Relaxed crystal structures

Mg2Al (P63/mmc), relaxed in r2SCAN:
{"group": "P6_3/mmc", "cell": {"a": 4.849, "c": 6.023}, "sites": [["Mg", "2a", 0, 0, 0], ["Mg", "2c", "1/3", "2/3", 0.25], ["Al", "2d", "1/3", "2/3", 0.75]]}
